Relaxed surfaces of Sc5SeS4 (R-3m)

Miller indices refer to the conventional cell with roughly a = 3.7 Å, c = 45.6 Å. A slab's termination, or an adsorbate's site, needn't be the most stable one. Unless it was free, the lattice is the bulk crystal's, which may come from another functional.

A (1 0 -1 10) slab (12 S, 15 Sc and 3 Se atoms), relaxed in RPBE:
30
Lattice="3.7566 0 0 0 18.8494 0 0 0 20.4774" pbc="T T F"
Se 1.878 5.666 7.257
S 1.878 1.825 7.423
S 1.878 9.541 7.427
S 1.878 13.254 7.446
S 1.878 16.962 7.436
Sc 0 7.711 7.696
Sc 0 3.663 7.782
Sc 0 11.38 7.815
Sc 0 15.117 7.808
Sc 0 18.811 7.795
Sc 1.878 1.871 10.228
S 0 3.706 10.218
Sc 1.878 5.506 10.244
Se 0 7.553 10.239
Sc 1.878 9.6 10.233
Sc 1.878 13.235 10.249
S 0 15.116 10.243
Sc 1.878 16.978 10.239
S 0 18.839 10.234
S 0 11.4 10.26
Sc 0 3.726 12.662
Sc 0 11.443 12.695
Sc 0 15.144 12.682
Sc 0 18.838 12.67
Sc 0 7.395 12.782
S 1.878 1.852 13.032
S 1.878 16.993 13.041
S 1.878 5.565 13.05
S 1.878 13.281 13.055
Se 1.878 9.44 13.221

A (1 0 -1 10) slab with H added as an adsorbate (1 H, 24 S, 30 Sc and 6 Se atoms), relaxed in RPBE with the first 40 atoms held:
61
Lattice="7.5133 0 0 0 18.8494 0 0 0 20.4774" pbc="T T F"
Se 1.878 5.666 6.007
Se 5.635 5.666 6.007
S 1.878 1.825 6.173
S 5.635 1.825 6.173
S 1.878 9.541 6.177
S 5.635 9.541 6.177
S 1.878 13.254 6.196
S 5.635 13.254 6.196
S 1.878 16.962 6.186
S 5.635 16.962 6.186
Sc 0 7.711 6.446
Sc 3.757 7.711 6.446
Sc 0 3.663 6.532
Sc 3.757 3.663 6.532
Sc 0 18.811 6.545
Sc 3.757 18.811 6.545
Sc 0 11.38 6.565
Sc 3.757 11.38 6.565
Sc 0 15.117 6.558
Sc 3.757 15.117 6.558
Sc 1.878 1.871 8.978
Sc 5.635 1.871 8.978
S 0 3.706 8.968
S 3.757 3.706 8.968
Sc 1.878 5.506 8.994
Sc 5.635 5.506 8.994
Se 0 7.553 8.989
Se 3.757 7.553 8.989
Sc 1.878 9.6 8.983
Sc 5.635 9.6 8.983
S 0 11.4 9.01
S 3.757 11.4 9.01
Sc 1.878 13.235 8.999
Sc 5.635 13.235 8.999
S 0 15.116 8.993
S 3.757 15.116 8.993
Sc 1.878 16.978 8.989
Sc 5.635 16.978 8.989
S 0 18.839 8.984
S 3.757 18.839 8.984
Sc 0 3.729 11.413
Sc 3.757 3.71 11.405
Sc 0 11.452 11.447
Sc 3.757 11.473 11.443
Sc 0 15.159 11.431
Sc 3.757 15.155 11.431
Sc 0 18.828 11.42
Sc 3.757 18.833 11.42
Sc 3.757 7.397 11.54
S 1.898 5.548 11.734
S 5.616 5.548 11.733
S 1.875 1.844 11.779
S 5.638 1.844 11.779
Sc 0 7.396 11.82
S 1.875 13.297 11.798
S 5.639 13.297 11.798
S 1.88 16.996 11.788
S 5.634 16.996 11.788
Se 1.9 9.477 11.906
Se 5.613 9.477 11.906
H 0 7.323 13.658

A (1 0 -1 10) slab with H added as an adsorbate (1 H, 24 S, 30 Sc and 6 Se atoms), relaxed in RPBE with the first 40 atoms held:
61
Lattice="7.5133 0 0 0 18.8494 0 0 0 20.4774" pbc="T T F"
Se 1.878 5.666 6.007
Se 5.635 5.666 6.007
S 1.878 1.825 6.173
S 5.635 1.825 6.173
S 1.878 9.541 6.177
S 5.635 9.541 6.177
S 1.878 13.254 6.196
S 5.635 13.254 6.196
S 1.878 16.962 6.186
S 5.635 16.962 6.186
Sc 0 7.711 6.446
Sc 3.757 7.711 6.446
Sc 0 3.663 6.532
Sc 3.757 3.663 6.532
Sc 0 18.811 6.545
Sc 3.757 18.811 6.545
Sc 0 11.38 6.565
Sc 3.757 11.38 6.565
Sc 0 15.117 6.558
Sc 3.757 15.117 6.558
Sc 1.878 1.871 8.978
Sc 5.635 1.871 8.978
S 0 3.706 8.968
S 3.757 3.706 8.968
Sc 1.878 5.506 8.994
Sc 5.635 5.506 8.994
Se 0 7.553 8.989
Se 3.757 7.553 8.989
Sc 1.878 9.6 8.983
Sc 5.635 9.6 8.983
S 0 11.4 9.01
S 3.757 11.4 9.01
Sc 1.878 13.235 8.999
Sc 5.635 13.235 8.999
S 0 15.116 8.993
S 3.757 15.116 8.993
Sc 1.878 16.978 8.989
Sc 5.635 16.978 8.989
S 0 18.839 8.984
S 3.757 18.839 8.984
Sc 3.81 3.66 11.4
Sc 7.46 3.66 11.4
Sc 3.815 11.52 11.437
Sc 7.455 11.52 11.437
Sc 0.005 15.177 11.43
Sc 3.751 15.177 11.43
Sc 0.006 18.81 11.419
Sc 3.75 18.81 11.419
S 1.878 5.328 11.618
Sc 0.312 7.385 11.706
Sc 3.445 7.385 11.706
S 1.878 1.813 11.771
S 5.635 1.804 11.807
S 5.635 5.612 11.775
Se 1.878 9.683 11.789
S 1.878 13.322 11.784
S 5.635 13.348 11.822
S 1.878 16.995 11.798
S 5.635 16.998 11.792
Se 5.635 9.435 11.923
H 1.878 7.403 13.054

A (1 0 -1 10) slab with OH added as an adsorbate (1 H, 1 O, 24 S, 30 Sc and 6 Se atoms), relaxed in RPBE with the first 40 atoms held:
62
Lattice="7.5133 0 0 0 18.8494 0 0 0 20.4774" pbc="T T F"
Se 1.878 5.666 6.007
Se 5.635 5.666 6.007
S 1.878 1.825 6.173
S 5.635 1.825 6.173
S 1.878 9.541 6.177
S 5.635 9.541 6.177
S 1.878 13.254 6.196
S 5.635 13.254 6.196
S 1.878 16.962 6.186
S 5.635 16.962 6.186
Sc 0 7.711 6.446
Sc 3.757 7.711 6.446
Sc 0 3.663 6.532
Sc 3.757 3.663 6.532
Sc 0 18.811 6.545
Sc 3.757 18.811 6.545
Sc 0 11.38 6.565
Sc 3.757 11.38 6.565
Sc 0 15.117 6.558
Sc 3.757 15.117 6.558
Sc 1.878 1.871 8.978
Sc 5.635 1.871 8.978
S 0 3.706 8.968
S 3.757 3.706 8.968
Sc 1.878 5.506 8.994
Sc 5.635 5.506 8.994
Se 0 7.553 8.989
Se 3.757 7.553 8.989
Sc 1.878 9.6 8.983
Sc 5.635 9.6 8.983
S 0 11.4 9.01
S 3.757 11.4 9.01
Sc 1.878 13.235 8.999
Sc 5.635 13.235 8.999
S 0 15.116 8.993
S 3.757 15.116 8.993
Sc 1.878 16.978 8.989
Sc 5.635 16.978 8.989
S 0 18.839 8.984
S 3.757 18.839 8.984
Sc 0 3.727 11.408
Sc 3.757 3.703 11.403
Sc 0 11.465 11.44
Sc 3.757 11.491 11.441
Sc 0 15.165 11.43
Sc 3.757 15.16 11.43
Sc 0 18.824 11.42
Sc 3.757 18.834 11.419
Sc 3.757 7.393 11.53
S 1.891 5.553 11.719
S 5.623 5.553 11.719
S 1.874 1.844 11.782
S 5.639 1.844 11.782
S 1.874 13.303 11.805
S 5.639 13.303 11.806
S 1.881 16.999 11.791
S 5.633 16.999 11.79
Se 1.899 9.478 11.895
Se 5.615 9.478 11.894
Sc 0.001 7.391 12.101
O 0.001 7.327 13.988
H 7.511 7.91 14.756

A (1 0 -1 10) slab (24 S, 30 Sc and 6 Se atoms), relaxed in RPBE with the first 40 atoms held:
60
Lattice="7.5133 0 0 0 18.8494 0 0 0 20.4774" pbc="T T F"
Se 1.878 5.666 6.007
Se 5.635 5.666 6.007
S 1.878 1.825 6.173
S 5.635 1.825 6.173
S 1.878 9.541 6.177
S 5.635 9.541 6.177
S 1.878 13.254 6.196
S 5.635 13.254 6.196
S 1.878 16.962 6.186
S 5.635 16.962 6.186
Sc 0 7.711 6.446
Sc 3.757 7.711 6.446
Sc 0 3.663 6.532
Sc 3.757 3.663 6.532
Sc 0 18.811 6.545
Sc 3.757 18.811 6.545
Sc 0 11.38 6.565
Sc 3.757 11.38 6.565
Sc 0 15.117 6.558
Sc 3.757 15.117 6.558
Sc 1.878 1.871 8.978
Sc 5.635 1.871 8.978
S 0 3.706 8.968
S 3.757 3.706 8.968
Sc 1.878 5.506 8.994
Sc 5.635 5.506 8.994
Se 0 7.553 8.989
Se 3.757 7.553 8.989
Sc 1.878 9.6 8.983
Sc 5.635 9.6 8.983
S 0 11.4 9.01
S 3.757 11.4 9.01
Sc 1.878 13.235 8.999
Sc 5.635 13.235 8.999
S 0 15.116 8.993
S 3.757 15.116 8.993
Sc 1.878 16.978 8.989
Sc 5.635 16.978 8.989
S 0 18.839 8.984
S 3.757 18.839 8.984
Sc 0 3.727 11.409
Sc 3.757 3.728 11.409
Sc 0 11.446 11.444
Sc 3.757 11.445 11.444
Sc 0 15.145 11.43
Sc 3.757 15.145 11.43
Sc 0 18.834 11.418
Sc 3.757 18.834 11.418
Sc 0.001 7.393 11.527
Sc 3.757 7.391 11.529
S 1.878 1.851 11.785
S 5.635 1.851 11.785
S 1.879 5.564 11.795
S 5.635 5.564 11.795
S 1.878 13.281 11.802
S 5.635 13.281 11.803
S 1.878 16.992 11.792
S 5.635 16.992 11.791
Se 1.878 9.438 11.973
Se 5.635 9.438 11.972

A (1 0 -1 10) slab with N added as an adsorbate (1 N, 24 S, 30 Sc and 6 Se atoms), relaxed in RPBE with the first 40 atoms held:
61
Lattice="7.5133 0 0 0 18.8494 0 0 0 20.4774" pbc="T T F"
Se 1.878 5.666 6.007
Se 5.635 5.666 6.007
S 1.878 1.825 6.173
S 5.635 1.825 6.173
S 1.878 9.541 6.177
S 5.635 9.541 6.177
S 1.878 13.254 6.196
S 5.635 13.254 6.196
S 1.878 16.962 6.186
S 5.635 16.962 6.186
Sc 0 7.711 6.446
Sc 3.757 7.711 6.446
Sc 0 3.663 6.532
Sc 3.757 3.663 6.532
Sc 0 18.811 6.545
Sc 3.757 18.811 6.545
Sc 0 11.38 6.565
Sc 3.757 11.38 6.565
Sc 0 15.117 6.558
Sc 3.757 15.117 6.558
Sc 1.878 1.871 8.978
Sc 5.635 1.871 8.978
S 0 3.706 8.968
S 3.757 3.706 8.968
Sc 1.878 5.506 8.994
Sc 5.635 5.506 8.994
Se 0 7.553 8.989
Se 3.757 7.553 8.989
Sc 1.878 9.6 8.983
Sc 5.635 9.6 8.983
S 0 11.4 9.01
S 3.757 11.4 9.01
Sc 1.878 13.235 8.999
Sc 5.635 13.235 8.999
S 0 15.116 8.993
S 3.757 15.116 8.993
Sc 1.878 16.978 8.989
Sc 5.635 16.978 8.989
S 0 18.839 8.984
S 3.757 18.839 8.984
Sc 3.773 3.619 11.391
Sc 7.486 3.632 11.405
Sc 3.778 11.545 11.436
Sc 0.005 15.186 11.43
Sc 3.75 15.186 11.429
Sc 0.004 18.802 11.421
Sc 3.75 18.798 11.42
Sc 7.483 11.517 11.454
S 1.872 5.446 11.632
S 5.601 5.421 11.746
S 1.877 1.804 11.785
S 5.633 1.782 11.783
Se 1.887 9.606 11.785
S 1.876 13.337 11.798
S 5.639 13.361 11.801
S 1.876 16.996 11.802
S 5.634 16.996 11.797
Se 5.592 9.599 11.904
Sc 7.229 7.407 12.065
Sc 2.443 7.384 13.232
N 0.683 7.374 13.719

A (1 0 -1 10) slab with N added as an adsorbate (1 N, 24 S, 30 Sc and 6 Se atoms), relaxed in RPBE with the first 40 atoms held:
61
Lattice="7.5133 0 0 0 18.8494 0 0 0 20.4774" pbc="T T F"
Se 1.878 5.666 6.007
Se 5.635 5.666 6.007
S 1.878 1.825 6.173
S 5.635 1.825 6.173
S 1.878 9.541 6.177
S 5.635 9.541 6.177
S 1.878 13.254 6.196
S 5.635 13.254 6.196
S 1.878 16.962 6.186
S 5.635 16.962 6.186
Sc 0 7.711 6.446
Sc 3.757 7.711 6.446
Sc 0 3.663 6.532
Sc 3.757 3.663 6.532
Sc 0 18.811 6.545
Sc 3.757 18.811 6.545
Sc 0 11.38 6.565
Sc 3.757 11.38 6.565
Sc 0 15.117 6.558
Sc 3.757 15.117 6.558
Sc 1.878 1.871 8.978
Sc 5.635 1.871 8.978
S 0 3.706 8.968
S 3.757 3.706 8.968
Sc 1.878 5.506 8.994
Sc 5.635 5.506 8.994
Se 0 7.553 8.989
Se 3.757 7.553 8.989
Sc 1.878 9.6 8.983
Sc 5.635 9.6 8.983
S 0 11.4 9.01
S 3.757 11.4 9.01
Sc 1.878 13.235 8.999
Sc 5.635 13.235 8.999
S 0 15.116 8.993
S 3.757 15.116 8.993
Sc 1.878 16.978 8.989
Sc 5.635 16.978 8.989
S 0 18.839 8.984
S 3.757 18.839 8.984
Sc 3.813 3.623 11.397
Sc 7.455 3.623 11.397
Sc 3.788 11.532 11.438
Sc 7.48 11.532 11.438
Sc 0 15.174 11.429
Sc 3.756 15.174 11.429
Sc 0.007 18.795 11.419
Sc 3.748 18.795 11.419
S 1.877 5.286 11.68
Sc 0.195 7.414 11.657
Sc 3.557 7.414 11.658
S 1.877 1.797 11.771
S 5.634 1.783 11.807
S 5.633 5.586 11.776
S 1.877 13.33 11.786
S 5.634 13.337 11.82
S 1.878 16.985 11.798
S 5.634 16.992 11.793
Se 5.634 9.445 11.915
Se 1.877 9.675 11.887
N 1.876 6.785 12.647

A (1 0 -1 10) slab with N added as an adsorbate (1 N, 24 S, 30 Sc and 6 Se atoms), relaxed in RPBE with the first 40 atoms held:
61
Lattice="7.5133 0 0 0 18.8494 0 0 0 20.4774" pbc="T T F"
Se 1.878 5.666 6.007
Se 5.635 5.666 6.007
S 1.878 1.825 6.173
S 5.635 1.825 6.173
S 1.878 9.541 6.177
S 5.635 9.541 6.177
S 1.878 13.254 6.196
S 5.635 13.254 6.196
S 1.878 16.962 6.186
S 5.635 16.962 6.186
Sc 0 7.711 6.446
Sc 3.757 7.711 6.446
Sc 0 3.663 6.532
Sc 3.757 3.663 6.532
Sc 0 18.811 6.545
Sc 3.757 18.811 6.545
Sc 0 11.38 6.565
Sc 3.757 11.38 6.565
Sc 0 15.117 6.558
Sc 3.757 15.117 6.558
Sc 1.878 1.871 8.978
Sc 5.635 1.871 8.978
S 0 3.706 8.968
S 3.757 3.706 8.968
Sc 1.878 5.506 8.994
Sc 5.635 5.506 8.994
Se 0 7.553 8.989
Se 3.757 7.553 8.989
Sc 1.878 9.6 8.983
Sc 5.635 9.6 8.983
S 0 11.4 9.01
S 3.757 11.4 9.01
Sc 1.878 13.235 8.999
Sc 5.635 13.235 8.999
S 0 15.116 8.993
S 3.757 15.116 8.993
Sc 1.878 16.978 8.989
Sc 5.635 16.978 8.989
S 0 18.839 8.984
S 3.757 18.839 8.984
Sc 3.811 3.663 11.41
Sc 7.459 3.663 11.41
Sc 0.009 15.171 11.431
Sc 3.748 15.171 11.431
Sc 0.011 18.809 11.422
Sc 3.746 18.809 11.422
Sc 3.805 11.49 11.454
Sc 7.465 11.49 11.454
S 1.878 5.466 11.558
Se 1.878 9.572 11.707
S 1.878 1.838 11.768
S 5.635 1.794 11.782
S 1.878 13.301 11.786
S 5.635 13.338 11.801
S 1.878 16.993 11.798
S 5.635 16.994 11.792
S 5.635 5.531 11.901
Se 5.635 9.475 12.009
Sc 0.39 7.383 12.636
Sc 3.367 7.383 12.636
N 1.878 7.354 13.794
